Relaxed structures: F-43m ZnSe(110) on Pnma Sr3SiO(100)

3 cells of ZnSe(110) on 1 of Sr3SiO(100), with [1-1-2] along [001]; the film is strained by +3.0% and +2.9% in the plane and −1.8% along its normal. The learned potential PET-MAD placed the film on the substrate, for up to three pairs of terminations. DFT then relaxed up to 6 Å on each side of the interface, with the rest of the substrate held and the rest of the film rigid, and the same atoms of each slab alone.

The strained slab of F-43m ZnSe(110) alone (30 Se and 30 Zn atoms), relaxed in r2SCAN+rVV10:
60
Lattice="7.1204 0 0 0 10.0566 0 0 0 32" pbc="T T F"
Se 6.936 0.359 7.08
Se 2.191 3.709 7.078
Se 4.564 7.062 7.078
Zn 0.109 2.667 7.682
Zn 2.483 6.018 7.68
Zn 4.856 9.37 7.68
Se 3.293 0.419 9.147
Zn 3.327 2.911 9.08
Se 5.666 3.772 9.149
Zn 5.7 6.265 9.082
Se 0.92 7.122 9.147
Zn 0.954 9.615 9.082
Se 6.865 0.41 11.092
Zn 6.894 2.909 11.123
Se 2.119 3.763 11.091
Zn 2.147 6.261 11.123
Se 4.492 7.116 11.091
Zn 4.521 9.614 11.122
Se 3.291 0.42 13.059
Zn 3.323 2.914 13.06
Se 5.664 3.773 13.059
Zn 5.696 6.266 13.06
Se 0.917 7.125 13.059
Zn 0.949 9.618 13.06
Se 6.851 0.42 15.019
Zn 6.883 2.914 15.02
Se 2.104 3.773 15.019
Zn 2.136 6.266 15.02
Se 4.478 7.125 15.019
Zn 4.509 9.618 15.02
Se 3.291 0.42 16.979
Zn 3.323 2.914 16.98
Se 5.664 3.773 16.979
Zn 5.696 6.266 16.98
Se 0.917 7.125 16.979
Zn 0.949 9.618 16.98
Se 6.851 0.42 18.939
Zn 6.883 2.914 18.94
Se 2.104 3.773 18.939
Zn 2.136 6.266 18.94
Se 4.478 7.125 18.939
Zn 4.509 9.618 18.94
Se 3.304 0.412 20.909
Zn 3.332 2.91 20.877
Se 5.678 3.765 20.909
Zn 5.705 6.262 20.877
Se 0.931 7.117 20.909
Zn 0.958 9.615 20.877
Se 6.852 0.419 22.854
Zn 6.886 2.913 22.918
Se 2.106 3.771 22.854
Zn 2.139 6.265 22.918
Se 4.479 7.123 22.854
Zn 4.513 9.617 22.918
Zn 3.668 2.667 24.32
Zn 6.041 6.019 24.32
Zn 1.294 9.371 24.32
Se 3.377 0.357 24.922
Se 5.751 3.71 24.922
Se 1.004 7.062 24.922
